Relaxed structures from a DFT study of these cases:
- a Si vacancy with added H near the interface of SiO2 on Si(001) (model 3)
- a Si vacancy near the interface of SiO2 on Si(001) (model 3)

They can include metastable forms and reference structures, such as a clean host or a free molecule. Learned potentials proposed many of the starting structures, and made any amorphous part.

A periodic cell (H7O69Si132, net moment 1 μB), relaxed in r2SCAN:
208
Lattice="10.8886 0 0 0 10.8886 0 0.5359 0.1607 30.0152" pbc="T T T"
O 8.346 2.669 0.248
O 2.838 8.153 0.154
Si 4.415 4.093 0.635
Si 1.68 7.067 0.613
Si 3.954 9.278 0.631
Si 1.311 1.239 0.723
Si 9.156 9.067 0.738
Si 7.265 1.536 0.774
Si 9.465 3.735 0.83
Si 7.478 7.332 0.77
Si 2.838 5.377 1.859
Si 5.601 8.164 1.941
Si 8.351 5.472 1.974
Si 0.108 8.17 1.968
Si 2.85 10.874 1.983
Si 5.691 2.739 2.052
Si 8.312 10.805 2.093
Si 0.071 2.574 2.178
Si 4.255 1.34 3.331
Si 1.516 4.038 3.327
Si 4.248 6.717 3.269
Si 7.01 4.105 3.406
Si 9.743 6.743 3.38
Si 1.479 9.513 3.356
Si 6.866 9.514 3.41
Si 9.657 1.213 3.514
Si 2.874 8.096 4.647
Si 2.882 2.686 4.697
Si 0.188 5.378 4.742
Si 5.582 5.411 4.724
Si 8.303 8.112 4.694
Si 8.317 2.667 4.767
Si 0.164 10.79 4.82
Si 5.557 10.874 4.767
Si 1.528 1.318 6.089
Si 6.951 1.307 6.128
Si 4.239 4.034 6.084
Si 9.705 4.012 6.096
Si 1.547 6.75 6.081
Si 6.957 6.757 6.082
Si 9.658 9.43 6.119
Si 4.203 9.459 6.067
Si 8.325 5.375 7.429
Si 0.151 8.076 7.449
Si 5.58 8.107 7.436
Si 2.862 10.824 7.436
Si 0.158 2.649 7.462
Si 5.602 2.682 7.451
Si 2.889 5.39 7.465
Si 8.308 10.794 7.487
Si 4.241 1.303 8.768
Si 9.674 1.29 8.829
Si 1.52 4.01 8.81
Si 6.974 4.028 8.814
Si 9.689 6.704 8.808
Si 4.248 6.756 8.841
Si 6.942 9.402 8.848
Si 1.499 9.461 8.796
Si 2.909 2.656 10.143
Si 5.57 10.826 10.124
Si 8.322 2.669 10.191
Si 5.627 5.38 10.188
Si 11.049 5.359 10.172
Si 8.292 7.97 10.21
Si 2.858 8.126 10.183
Si 11.034 10.798 10.169
Si 1.581 1.263 11.472
Si 6.901 1.298 11.491
Si 4.264 4.03 11.526
Si 1.52 6.715 11.532
Si 9.643 9.395 11.474
Si 4.239 9.501 11.525
Si 9.721 4.005 11.568
Si 6.998 6.557 11.7
Si 0.28 2.645 12.8
Si 10.943 8.005 12.843
Si 5.633 8.131 12.822
Si 8.255 10.776 12.758
Si 5.54 2.618 12.877
Si 2.952 5.417 12.9
Si 2.878 10.856 12.931
Si 8.357 5.072 13.189
Si 9.629 1.318 13.946
Si 1.407 9.41 14.102
Si 1.571 4.062 14.218
Si 4.262 6.914 14.23
Si 6.894 9.516 14.221
Si 4.162 1.422 14.358
Si 9.614 6.731 14.36
Si 8.355 2.942 15.028
H 6.609 5.013 15.329
Si 10.886 10.785 15.329
Si 2.809 8.219 15.534
Si 11.12 5.421 15.585
Si 5.579 10.94 15.591
Si 8.246 8.226 15.651
Si 3.042 3.036 15.781
Si 5.637 5.986 15.893
O 1.052 0.91 16.069
Si 7.253 1.39 16.623
Si 10.001 3.656 16.591
Si 9.355 9.889 16.832
Si 1.742 6.635 16.902
Si 4 9.725 16.873
Si 4.127 4.717 17.004
O 8.366 0.289 17.171
Si 0.739 2.055 17.175
O 2.248 2.676 17.233
Si 6.885 7.335 17.357
O 2.879 5.646 17.55
H 3.074 10.7 17.515
O 6.788 2.263 17.918
H 9.414 4.006 17.899
O 0.973 7.412 18.107
O 9.853 9.17 18.237
O 4.908 4.099 18.294
Si 5.356 8.712 18.438
O 11.098 1.295 18.504
Si 6.301 3.494 18.843
O 7.489 4.6 18.939
O 9.519 6.556 18.902
Si 10.53 7.836 18.901
Si 7.95 6.153 19.159
O 5.949 9.982 19.305
O 4.747 7.657 19.555
Si 10.897 1.327 20.105
O 5.948 2.972 20.319
O 10.993 8.232 20.399
O 9.32 1.3 20.533
O 0.72 2.678 20.597
O 0.673 10.86 20.715
O 7.768 6.426 20.766
Si 5.635 10.484 20.817
O 4.576 0.809 20.889
O 3.323 3.093 20.929
Si 4.737 2.387 21.215
Si 4.579 7.73 21.17
O 7.018 0.142 21.424
O 1.607 5.035 21.374
Si 10.903 9.525 21.364
Si 1.834 3.417 21.496
O 3.051 7.339 21.517
Si 8.589 0.358 21.646
O 4.99 9.234 21.631
O 9.325 9.805 21.623
O 5.52 6.686 21.959
Si 7.029 6.162 22.189
Si 2.33 6.132 22.318
O 7.022 4.594 22.628
O 5.208 2.624 22.747
O 0.762 9.225 22.756
O 1.597 2.845 22.987
O 8.775 1.024 23.098
O 3.458 5.292 23.12
O 1.322 6.748 23.411
O 7.696 7.005 23.4
Si 6.22 3.558 23.597
H 2.046 3.239 23.742
Si 0.659 8.124 23.932
O 10.017 7.807 24.259
Si 8.073 1.236 24.53
O 7.19 2.594 24.458
O 5.36 4.434 24.655
Si 3.914 5.143 24.652
Si 8.595 7.253 24.722
O 7.164 10.82 24.916
O 1.382 8.677 25.25
O 2.765 4.186 25.297
O 4.004 6.589 25.351
O 8.765 5.847 25.528
O 9.276 1.439 25.589
O 7.962 8.39 25.694
O 5.436 8.825 25.725
Si 6.874 9.569 25.921
H 2.845 10.641 25.879
O 0.751 2.673 26.145
Si 4.528 7.672 26.436
Si 2.15 9.473 26.428
Si 2.03 3.557 26.593
Si 10.154 2.242 26.672
O 9.375 3.631 27.003
Si 8.975 5.208 27.003
O 3.24 8.429 27.065
O 3.105 2.612 27.34
O 5.277 4.144 27.416
O 6.923 10.188 27.422
O 1.609 4.783 27.549
O 5.376 6.831 27.545
O 1.082 9.975 27.538
O 5.36 1.433 27.747
O 10.171 6.04 27.744
O 7.586 5.366 27.805
O 10.365 1.209 27.913
Si 4.558 2.81 28.015
Si 6.007 5.439 28.096
Si 6.146 0.221 28.498
Si 0.584 5.508 28.562
Si 11.022 10.764 28.583
O 9.918 9.727 29.179
O 1.403 6.689 29.297
O 5.104 10.168 29.309
H 7.727 7.25 29.353
O 7.215 0.913 29.483
O 4.415 3.099 29.603
O 10.941 4.405 29.611
H 2.38 2.328 29.74
O 5.77 5.338 29.705
O 0.966 0.297 29.901

A periodic cell (H7O69Si132, charge -1), relaxed in r2SCAN:
208
Lattice="10.8886 0 0 0 10.8886 0 0.5359 0.1607 30.0152" pbc="T T T"
O 2.774 8.209 0.153
O 8.278 2.718 0.251
Si 4.37 4.113 0.638
Si 1.623 7.111 0.611
Si 3.899 9.329 0.628
Si 1.254 1.31 0.732
Si 7.212 1.571 0.783
Si 9.39 3.79 0.842
Si 7.415 7.397 0.781
Si 9.112 9.117 0.75
Si 2.781 5.418 1.853
Si 2.791 0.047 1.983
Si 8.275 5.533 1.988
Si 0.053 8.215 1.981
Si 5.535 8.225 1.958
Si 5.633 2.776 2.068
Si 8.26 10.856 2.11
Si 10.882 2.628 2.192
Si 1.44 4.103 3.336
Si 4.17 6.778 3.277
Si 4.179 1.402 3.351
Si 6.923 4.176 3.42
Si 9.667 6.809 3.398
Si 1.408 9.582 3.363
Si 6.795 9.583 3.427
Si 9.576 1.283 3.542
Si 2.8 2.755 4.716
Si 5.489 5.479 4.748
Si 2.796 8.164 4.659
Si 8.227 8.184 4.717
Si 5.483 0.057 4.788
Si 8.232 2.753 4.784
Si 0.111 5.447 4.761
Si 0.089 10.858 4.84
Si 1.441 1.395 6.115
Si 6.853 1.414 6.145
Si 4.124 4.121 6.121
Si 9.617 4.094 6.123
Si 1.457 6.834 6.102
Si 6.873 6.828 6.098
Si 4.12 9.531 6.081
Si 9.57 9.516 6.149
Si 5.497 8.182 7.448
Si 10.951 2.729 7.492
Si 5.497 2.782 7.484
Si 2.76 5.472 7.518
Si 8.239 5.461 7.463
Si 10.95 8.156 7.481
Si 2.778 10.899 7.456
Si 8.223 10.923 7.498
Si 4.123 1.405 8.794
Si 1.411 9.546 8.825
Si 6.846 9.536 8.819
Si 9.589 1.392 8.887
Si 1.351 4.107 8.885
Si 6.884 4.119 8.852
Si 4.162 6.831 8.856
Si 9.595 6.798 8.856
Si 5.472 10.926 10.122
Si 2.762 2.747 10.174
Si 5.551 5.488 10.221
Si 2.767 8.192 10.193
Si 8.225 8.175 10.176
Si 10.96 10.894 10.218
Si 8.216 2.767 10.259
Si 10.838 5.416 10.311
Si 6.825 1.339 11.51
Si 4.155 4.095 11.508
Si 1.429 6.775 11.543
Si 9.577 9.515 11.547
Si 4.093 9.647 11.506
Si 1.412 1.412 11.563
Si 6.893 6.866 11.617
Si 9.398 4.138 11.811
Si 5.52 8.342 12.791
Si 5.434 2.663 12.852
Si 10.946 2.747 12.943
Si 2.882 5.482 12.898
Si 10.91 8.083 12.87
Si 8.21 10.901 12.864
Si 2.777 0.07 12.956
Si 7.962 5.572 13.34
H 6.343 3.539 13.649
Si 1.41 9.436 14.134
Si 9.531 1.369 14.219
Si 1.551 4.071 14.23
Si 4.316 6.935 14.157
Si 6.889 9.556 14.275
Si 4.208 1.357 14.378
Si 9.667 6.801 14.433
Si 6.085 5.788 15.277
Si 10.92 10.789 15.409
Si 2.857 8.212 15.496
Si 8.305 2.841 15.589
Si 3.11 2.982 15.683
Si 11.143 5.368 15.671
Si 8.317 8.273 15.678
Si 5.674 10.966 15.73
O 1.143 0.909 16.082
Si 4.494 4.62 16.556
Si 10.163 3.581 16.839
Si 1.953 6.529 16.845
Si 4.067 9.651 16.862
Si 7.454 1.193 16.992
Si 9.506 9.777 16.953
Si 0.947 2.034 17.24
O 2.471 2.634 17.205
O 3.33 5.662 17.16
Si 6.964 7.088 17.184
O 8.447 10.879 17.567
H 3.162 10.531 17.655
O 5.288 4.037 17.851
H 9.868 3.974 18.234
O 1.264 7.072 18.24
O 10.204 8.941 18.19
O 6.887 1.951 18.347
Si 5.421 8.484 18.318
O 0.498 1.204 18.572
Si 6.423 3.428 18.81
O 9.665 6.428 18.938
Si 10.786 7.611 18.924
O 7.683 4.449 18.955
Si 8.079 6.029 19.09
O 6.061 9.755 19.183
O 4.79 7.494 19.488
Si 10.986 1.199 20.128
O 5.737 3.278 20.26
O 9.385 1.1 20.447
O 11.18 8.075 20.432
O 4.773 0.821 20.622
Si 5.705 10.39 20.63
O 7.775 6.376 20.68
O 0.638 2.578 20.751
O 0.763 10.742 20.765
O 3.232 2.881 21.016
Si 4.744 2.361 21.128
Si 4.588 7.68 21.085
O 7.086 10.83 21.329
O 1.629 4.943 21.406
Si 10.999 9.383 21.363
O 3.075 7.25 21.471
O 4.908 9.232 21.461
Si 8.649 0.171 21.562
Si 1.787 3.32 21.592
O 9.404 9.626 21.57
O 5.563 6.728 21.951
Si 7.056 6.144 22.115
Si 2.378 6.058 22.307
O 7.015 4.582 22.58
O 5.287 2.513 22.654
O 0.799 9.131 22.799
O 8.808 0.858 23.017
O 1.547 2.844 23.117
O 3.527 5.231 23.1
O 7.755 6.971 23.332
O 1.403 6.671 23.438
Si 6.252 3.49 23.513
H 2.015 3.275 23.839
Si 0.698 8.024 23.963
O 7.279 2.549 24.335
O 10.065 7.672 24.293
Si 8.136 1.18 24.439
O 5.373 4.292 24.623
Si 3.976 5.093 24.635
Si 8.594 7.203 24.692
O 7.202 10.81 24.915
O 2.782 4.226 25.328
O 4.126 6.546 25.315
O 1.382 8.592 25.297
O 9.353 1.427 25.479
O 8.671 5.799 25.521
O 7.978 8.373 25.646
O 5.458 8.827 25.72
Si 6.902 9.56 25.91
H 2.841 10.577 25.889
O 0.768 2.707 26.143
Si 4.577 7.645 26.416
Si 2.159 9.407 26.452
Si 10.169 2.225 26.611
Si 2.046 3.576 26.613
O 9.351 3.589 26.965
Si 8.958 5.167 26.984
O 3.271 8.363 27.054
O 3.118 2.608 27.333
O 5.29 4.148 27.418
O 6.93 10.178 27.42
O 5.435 6.829 27.536
O 1.632 4.77 27.612
O 1.106 9.921 27.576
O 5.372 1.437 27.734
O 10.183 6.012 27.661
O 10.367 1.171 27.836
O 7.612 5.327 27.862
Si 4.568 2.811 28.012
Si 6.027 5.432 28.112
Si 6.142 0.218 28.49
Si 0.56 5.523 28.559
Si 11.026 10.761 28.569
O 9.905 9.758 29.189
O 1.344 6.732 29.292
O 5.077 10.183 29.295
H 7.66 7.317 29.363
O 7.192 0.918 29.493
O 4.407 3.105 29.597
O 10.864 4.461 29.62
O 5.742 5.351 29.713
H 2.32 2.435 29.779
O 0.955 0.362 29.869

A periodic cell (H7O69Si132, charge -3), relaxed in r2SCAN:
208
Lattice="10.8886 0 0 0 10.8886 0 0.5359 0.1607 30.0152" pbc="T T T"
O 2.807 8.181 0.134
O 8.319 2.689 0.23
Si 1.657 7.095 0.627
Si 3.924 9.301 0.64
Si 1.294 1.288 0.742
Si 4.395 4.102 0.66
Si 7.246 1.559 0.79
Si 9.43 3.753 0.846
Si 7.457 7.375 0.787
Si 9.137 9.093 0.762
Si 2.813 5.402 1.857
Si 5.571 8.203 1.946
Si 2.831 0.019 1.976
Si 8.332 5.505 1.963
Si 0.084 8.2 1.974
Si 5.676 2.762 2.063
Si 8.292 10.833 2.102
Si 10.922 2.598 2.188
Si 4.227 1.372 3.336
Si 1.488 4.067 3.328
Si 4.219 6.755 3.27
Si 6.991 4.154 3.398
Si 9.714 6.776 3.382
Si 1.456 9.552 3.353
Si 6.837 9.553 3.418
Si 9.619 1.25 3.533
Si 2.852 8.14 4.634
Si 2.857 2.724 4.691
Si 0.162 5.415 4.735
Si 5.559 5.453 4.714
Si 8.278 8.151 4.68
Si 5.529 0.028 4.767
Si 8.286 2.731 4.755
Si 0.143 10.831 4.814
Si 1.502 1.36 6.092
Si 6.911 1.387 6.11
Si 4.212 4.081 6.073
Si 9.679 4.057 6.099
Si 1.521 6.799 6.063
Si 6.93 6.804 6.076
Si 4.171 9.502 6.066
Si 9.627 9.477 6.105
Si 2.863 5.44 7.44
Si 8.296 5.422 7.426
Si 11.016 8.127 7.431
Si 5.553 8.157 7.429
Si 2.839 10.872 7.444
Si 8.284 10.887 7.438
Si 0.136 2.697 7.464
Si 5.558 2.735 7.46
Si 9.646 1.34 8.832
Si 4.197 1.358 8.798
Si 1.515 4.057 8.799
Si 6.944 4.078 8.82
Si 4.217 6.792 8.83
Si 9.669 6.764 8.793
Si 1.47 9.506 8.8
Si 6.903 9.533 8.783
Si 11.036 5.396 10.147
Si 8.279 8.148 10.096
Si 5.555 10.904 10.149
Si 2.885 2.73 10.189
Si 8.278 2.7 10.201
Si 5.584 5.424 10.192
Si 2.834 8.165 10.181
Si 11.016 10.857 10.184
Si 1.514 1.345 11.523
Si 9.668 4.085 11.532
Si 1.507 6.736 11.529
Si 6.958 6.821 11.51
Si 9.62 9.462 11.492
Si 4.182 9.576 11.527
Si 6.839 1.382 11.557
Si 4.306 4.012 11.594
Si 10.919 8.021 12.841
Si 5.558 8.194 12.821
Si 8.215 10.827 12.792
Si 11.033 2.691 12.862
Si 2.949 5.426 12.893
Si 8.255 5.415 12.893
Si 2.847 10.917 12.959
Si 5.726 2.817 13.084
H 7.203 4.368 13.31
Si 9.536 1.331 14.088
Si 1.401 9.405 14.098
Si 1.565 4.046 14.208
Si 6.876 9.515 14.243
Si 4.243 1.429 14.323
Si 9.594 6.72 14.341
Si 4.33 6.834 14.259
Si 8.213 2.74 15.409
Si 10.857 10.74 15.352
Si 2.802 8.153 15.493
Si 11.074 5.342 15.59
Si 5.938 5.692 15.592
Si 8.225 8.17 15.649
Si 3.09 2.992 15.723
Si 5.588 10.917 15.661
O 1.051 0.842 16.09
Si 10.024 3.562 16.699
Si 4.294 4.683 16.793
Si 3.995 9.627 16.85
Si 7.322 1.172 16.88
Si 1.79 6.526 16.862
Si 9.383 9.745 16.875
Si 0.817 2.021 17.176
O 2.34 2.602 17.196
Si 6.835 7.155 17.262
O 3.023 5.587 17.396
O 8.337 10.879 17.463
H 3.086 10.563 17.575
O 5.007 4.014 18.126
H 9.679 3.96 18.084
O 6.788 2.001 18.212
O 1.081 7.165 18.201
O 10.017 8.992 18.209
Si 5.368 8.574 18.379
O 0.34 1.253 18.543
Si 6.315 3.413 18.834
O 7.546 4.476 18.935
O 9.544 6.436 18.947
Si 10.617 7.659 18.91
Si 7.95 6.057 19.089
O 5.936 9.868 19.27
O 4.744 7.569 19.56
Si 10.908 1.248 20.104
O 5.842 3.114 20.357
O 11.033 8.111 20.425
O 9.316 1.188 20.488
O 0.639 2.6 20.722
O 7.708 6.359 20.711
Si 5.621 10.429 20.743
O 0.671 10.776 20.731
O 4.617 0.803 20.813
O 3.244 2.998 21.004
Si 4.708 2.37 21.206
Si 4.562 7.7 21.153
Si 10.903 9.427 21.343
O 1.572 4.979 21.424
O 7.009 10.937 21.394
O 3.038 7.289 21.528
Si 8.581 0.256 21.596
Si 1.771 3.356 21.568
O 4.922 9.226 21.597
O 9.319 9.702 21.6
O 5.512 6.706 22.01
Si 7.016 6.136 22.148
Si 2.323 6.087 22.329
O 6.994 4.576 22.629
O 5.191 2.565 22.752
O 0.741 9.168 22.763
O 8.768 0.936 23.053
O 1.544 2.844 23.087
O 3.462 5.252 23.128
O 1.332 6.703 23.445
O 7.738 6.969 23.352
Si 6.207 3.518 23.574
H 2.027 3.257 23.809
Si 0.661 8.083 23.946
O 10.028 7.762 24.312
O 7.21 2.56 24.41
Si 8.091 1.203 24.483
O 5.354 4.373 24.661
Si 3.928 5.12 24.656
Si 8.58 7.22 24.705
O 7.178 10.805 24.92
O 1.391 8.662 25.25
O 2.764 4.202 25.328
O 4.044 6.574 25.338
O 9.31 1.439 25.522
O 8.719 5.816 25.522
O 7.933 8.362 25.669
O 5.423 8.834 25.737
Si 6.872 9.561 25.927
H 2.857 10.613 25.899
O 0.754 2.688 26.157
Si 4.535 7.658 26.438
Si 2.147 9.45 26.441
Si 10.15 2.232 26.645
Si 2.032 3.564 26.622
O 9.35 3.609 26.977
Si 8.964 5.189 26.998
O 3.233 8.393 27.063
O 3.11 2.607 27.346
O 5.278 4.145 27.42
O 6.924 10.186 27.424
O 5.392 6.826 27.541
O 1.074 9.96 27.536
O 1.617 4.784 27.583
O 5.363 1.434 27.74
O 10.178 6.022 27.702
O 7.59 5.352 27.822
O 10.344 1.185 27.869
Si 4.563 2.809 28.028
Si 6.009 5.434 28.116
Si 6.142 0.221 28.509
Si 0.57 5.515 28.578
Si 11.021 10.769 28.584
O 9.921 9.747 29.191
O 1.374 6.71 29.3
O 5.086 10.171 29.297
H 7.696 7.293 29.369
O 7.202 0.924 29.488
O 4.417 3.105 29.606
O 10.9 4.418 29.607
O 5.756 5.341 29.713
H 2.353 2.409 29.783
O 0.987 0.354 29.857

A periodic cell (H7O69Si132, charge -3), relaxed in r2SCAN:
208
Lattice="10.8886 0 0 0 10.8886 0 0.5359 0.1607 30.0152" pbc="T T T"
O 2.796 8.19 0.137
O 8.307 2.695 0.233
Si 1.648 7.101 0.634
Si 3.917 9.306 0.644
Si 4.389 4.106 0.663
Si 1.286 1.298 0.754
Si 7.237 1.564 0.799
Si 7.449 7.38 0.797
Si 9.13 9.101 0.772
Si 9.418 3.759 0.851
Si 2.802 5.406 1.862
Si 2.822 0.025 1.986
Si 8.325 5.513 1.973
Si 0.075 8.206 1.986
Si 5.559 8.209 1.955
Si 5.666 2.769 2.072
Si 8.281 10.841 2.112
Si 10.903 2.603 2.199
Si 4.213 1.384 3.346
Si 1.468 4.076 3.337
Si 4.198 6.765 3.279
Si 6.975 4.163 3.413
Si 9.698 6.789 3.395
Si 1.44 9.562 3.366
Si 6.824 9.559 3.428
Si 9.6 1.258 3.549
Si 2.826 8.141 4.648
Si 2.835 2.73 4.702
Si 0.141 5.421 4.749
Si 5.533 5.458 4.726
Si 8.258 8.155 4.695
Si 5.51 0.034 4.778
Si 8.26 2.732 4.773
Si 0.118 10.832 4.83
Si 1.477 1.367 6.1
Si 6.888 1.386 6.13
Si 4.181 4.091 6.089
Si 9.649 4.066 6.11
Si 1.495 6.803 6.088
Si 6.907 6.806 6.087
Si 4.15 9.505 6.072
Si 9.604 9.477 6.131
Si 8.271 5.433 7.447
Si 5.529 8.16 7.434
Si 2.811 10.873 7.443
Si 5.536 2.749 7.465
Si 10.992 2.703 7.468
Si 2.827 5.443 7.473
Si 10.981 8.12 7.463
Si 8.262 10.885 7.471
Si 4.165 1.371 8.782
Si 1.425 4.087 8.826
Si 6.917 4.087 8.838
Si 4.198 6.804 8.842
Si 9.628 6.766 8.842
Si 1.44 9.515 8.809
Si 6.891 9.498 8.809
Si 9.62 1.362 8.853
Si 2.801 2.721 10.148
Si 5.516 10.893 10.113
Si 8.275 2.745 10.228
Si 10.929 5.374 10.236
Si 5.587 5.463 10.211
Si 8.229 8.108 10.18
Si 2.799 8.167 10.183
Si 10.982 10.86 10.196
Si 6.862 1.331 11.489
Si 1.466 1.361 11.531
Si 4.178 4.077 11.492
Si 1.454 6.75 11.528
Si 9.592 9.47 11.517
Si 4.152 9.593 11.508
Si 9.515 4.132 11.712
Si 6.958 6.754 11.66
Si 5.476 2.666 12.834
Si 5.551 8.246 12.797
Si 8.225 10.862 12.833
Si 11 2.715 12.873
Si 2.905 5.467 12.895
Si 10.899 8.034 12.859
Si 2.817 10.919 12.938
Si 7.992 5.308 13.328
H 6.409 3.614 13.542
Si 9.556 1.354 14.148
Si 1.391 9.42 14.104
Si 1.554 4.056 14.208
Si 4.29 6.924 14.214
Si 6.884 9.527 14.25
Si 4.214 1.383 14.354
Si 9.604 6.727 14.368
Si 6.007 5.8 15.388
Si 10.899 10.773 15.364
Si 8.31 2.852 15.453
Si 2.812 8.219 15.498
Si 11.12 5.37 15.622
Si 3.115 3.011 15.687
Si 8.281 8.22 15.653
Si 5.659 10.96 15.681
O 1.118 0.865 16.089
Si 4.416 4.69 16.64
Si 10.134 3.573 16.764
Si 1.879 6.542 16.845
Si 4.046 9.667 16.848
Si 7.431 1.227 16.89
Si 9.452 9.772 16.891
Si 0.915 2.03 17.199
O 2.442 2.614 17.189
Si 6.889 7.145 17.215
O 3.191 5.643 17.274
O 8.414 10.908 17.488
H 3.157 10.582 17.622
O 5.166 4.053 17.958
O 6.869 1.999 18.249
H 9.795 3.954 18.156
O 1.177 7.121 18.223
O 10.12 8.987 18.192
Si 5.405 8.549 18.344
O 0.459 1.24 18.563
Si 6.389 3.439 18.79
O 7.633 4.481 18.936
O 9.603 6.455 18.936
Si 10.705 7.652 18.902
Si 8.012 6.067 19.072
O 6.011 9.829 19.232
O 4.766 7.56 19.528
Si 10.962 1.237 20.112
O 5.805 3.209 20.286
O 11.109 8.106 20.421
O 9.364 1.159 20.462
O 4.695 0.828 20.712
O 0.646 2.6 20.748
O 7.744 6.383 20.689
Si 5.67 10.429 20.685
O 0.723 10.772 20.756
O 3.249 2.967 20.994
Si 4.737 2.386 21.147
Si 4.585 7.713 21.121
Si 10.951 9.415 21.345
O 1.607 4.977 21.421
O 7.052 10.913 21.363
O 3.067 7.289 21.511
O 4.926 9.251 21.539
Si 8.623 0.23 21.571
Si 1.792 3.354 21.578
O 9.361 9.676 21.576
O 5.547 6.738 21.985
Si 7.046 6.156 22.125
Si 2.36 6.088 22.322
O 7.011 4.595 22.603
O 5.246 2.558 22.687
O 0.765 9.157 22.776
O 8.8 0.905 23.032
O 1.575 2.853 23.101
O 3.502 5.254 23.118
O 7.763 6.978 23.341
O 1.374 6.699 23.446
Si 6.236 3.515 23.535
H 2.042 3.283 23.823
Si 0.687 8.068 23.955
O 10.058 7.729 24.319
O 7.249 2.559 24.361
Si 8.121 1.198 24.457
O 5.369 4.335 24.64
Si 3.959 5.112 24.649
Si 8.596 7.219 24.703
O 7.197 10.814 24.917
O 2.779 4.22 25.33
O 4.096 6.565 25.329
O 1.408 8.651 25.262
O 9.338 1.443 25.495
O 8.704 5.816 25.526
O 7.959 8.376 25.657
O 5.446 8.836 25.733
Si 6.892 9.569 25.924
H 2.867 10.606 25.918
O 0.768 2.702 26.152
Si 4.564 7.655 26.434
Si 2.163 9.437 26.454
Si 10.166 2.232 26.631
Si 2.046 3.575 26.622
O 9.355 3.602 26.967
Si 8.969 5.182 26.997
O 3.256 8.377 27.06
O 3.122 2.612 27.339
O 5.29 4.149 27.42
O 6.932 10.191 27.424
O 5.421 6.829 27.542
O 1.63 4.783 27.598
O 1.087 9.94 27.553
O 5.37 1.435 27.741
O 10.189 6.016 27.687
O 10.359 1.175 27.848
O 7.605 5.34 27.84
Si 4.572 2.813 28.028
Si 6.023 5.433 28.123
Si 6.144 0.22 28.512
Si 0.571 5.515 28.582
Si 11.03 10.766 28.585
O 9.923 9.756 29.201
O 1.365 6.715 29.308
O 5.085 10.171 29.298
H 7.68 7.301 29.379
O 7.199 0.922 29.498
O 4.419 3.109 29.604
O 10.887 4.422 29.609
O 5.755 5.344 29.718
H 2.354 2.432 29.811
O 0.995 0.369 29.851
